Relaxed crystal structures

Ca2Pt2Cu (Immm), relaxed in r2SCAN:
{"group": "Immm", "cell": {"a": 4.256, "b": 5.557, "c": 8.58}, "sites": [["Ca", "4i", 0, 0, 0.303], ["Pt", "4g", 0, 0.2562, 0], ["Cu", "2b", 0, 0.5, 0.5]]}

Mg3Pt5 (Cmmm), relaxed in r2SCAN:
{"group": "Cmmm", "cell": {"a": 7.599, "b": 7.963, "c": 4.056}, "sites": [["Mg", "2a", 0, 0, 0], ["Mg", "4j", 0, 0.2705, 0.5], ["Pt", "2b", 0.5, 0, 0], ["Pt", "4e", 0.25, 0.25, 0], ["Pt", "4h", 0.2331, 0, 0.5]]}

Pr3Pt8Ga3 (C2/m), relaxed in r2SCAN:
{"group": "C2/m", "cell": {"a": 16.064, "b": 4.375, "c": 9.019, "beta": 121.86}, "sites": [["Pr", "2a", 0, 0, 0], ["Pr", "4i", 0.2948, 0, 0.3346], ["Pt", "4i", 0.1122, 0, 0.3862], ["Pt", "4i", 0.1316, 0, 0.8366], ["Pt", "4i", 0.3536, 0, 0.7523], ["Pt", "4i", 0.4926, 0, 0.3181], ["Ga", "2c", 0, 0, 0.5], ["Ga", "4i", 0.3229, 0, 0.995]]}

Pr3Pt8Ga3 (Immm), relaxed in r2SCAN:
{"group": "Immm", "cell": {"a": 4.338, "b": 9.806, "c": 12.804}, "sites": [["Pr", "2a", 0, 0, 0], ["Pr", "4i", 0, 0, 0.2973], ["Ga", "2d", 0.5, 0, 0.5], ["Ga", "4h", 0, 0.2407, 0.5], ["Pt", "8l", 0, 0.2988, 0.1132], ["Pt", "8l", 0, 0.3607, 0.3275]]}

Ce3Pt4 (R-3), relaxed in r2SCAN:
{"group": "R-3", "cell": {"a": 13.697, "c": 5.741}, "sites": [["Ce", "18f", 0.0437, 0.2095, 0.241], ["Pt", "3a", 0, 0, 0], ["Pt", "3b", 0, 0, 0.5], ["Pt", "18f", 0.0565, 0.2776, 0.7212]]}
